Relaxed surfaces of Sb2AsS2 (C2/m)

Miller indices refer to the conventional cell with roughly a = 10.8 Å, b = 4.0 Å, c = 12.5 Å, beta = 115.2°. A slab's termination, or an adsorbate's site, needn't be the most stable one. Unless it was free, the lattice is the bulk crystal's, which may come from another functional.

A (20-1) slab with N2 added as an adsorbate (As8N2S16Sb16), relaxed in r2SCAN+rVV10 with the first 20 atoms held:
42
Lattice="7.9025 0 0 1.9756 11.4198 0 0 0 22.6605" pbc="T T F"
Sb 1.976 3.914 5.949
Sb 5.927 3.914 5.949
S 3.951 0.99 6.138
S 7.903 0.99 6.138
As 3.951 5.734 6.143
As 7.903 5.734 6.143
Sb 3.951 10.412 6.167
Sb 7.903 10.412 6.167
S 1.976 8.578 6.438
S 5.927 8.578 6.438
S 1.976 3.179 8.297
S 5.927 3.179 8.297
Sb 3.951 1.321 8.543
Sb 7.903 1.321 8.543
As 3.951 6.036 8.555
As 7.903 6.036 8.555
S 3.951 10.748 8.572
S 7.903 10.748 8.572
Sb 1.976 7.842 8.824
Sb 5.927 7.842 8.824
Sb 3.953 4.024 11.326
Sb 7.904 4.021 11.336
S 1.976 1.113 11.591
S 5.927 1.112 11.591
As 1.977 5.829 11.599
As 5.929 5.828 11.599
Sb 1.974 10.54 11.622
Sb 5.923 10.542 11.621
S 3.951 8.683 11.873
S 7.903 8.684 11.868
S 3.952 3.286 13.711
S 7.903 3.285 13.723
Sb 5.924 1.449 13.996
Sb 1.974 1.452 13.996
As 1.976 6.123 14.012
As 5.929 6.124 14.012
S 1.976 10.875 14.026
S 5.928 10.874 14.025
Sb 3.952 7.943 14.221
Sb 7.904 7.945 14.214
N 3.943 5.271 16.976
N 3.939 4.181 17.074
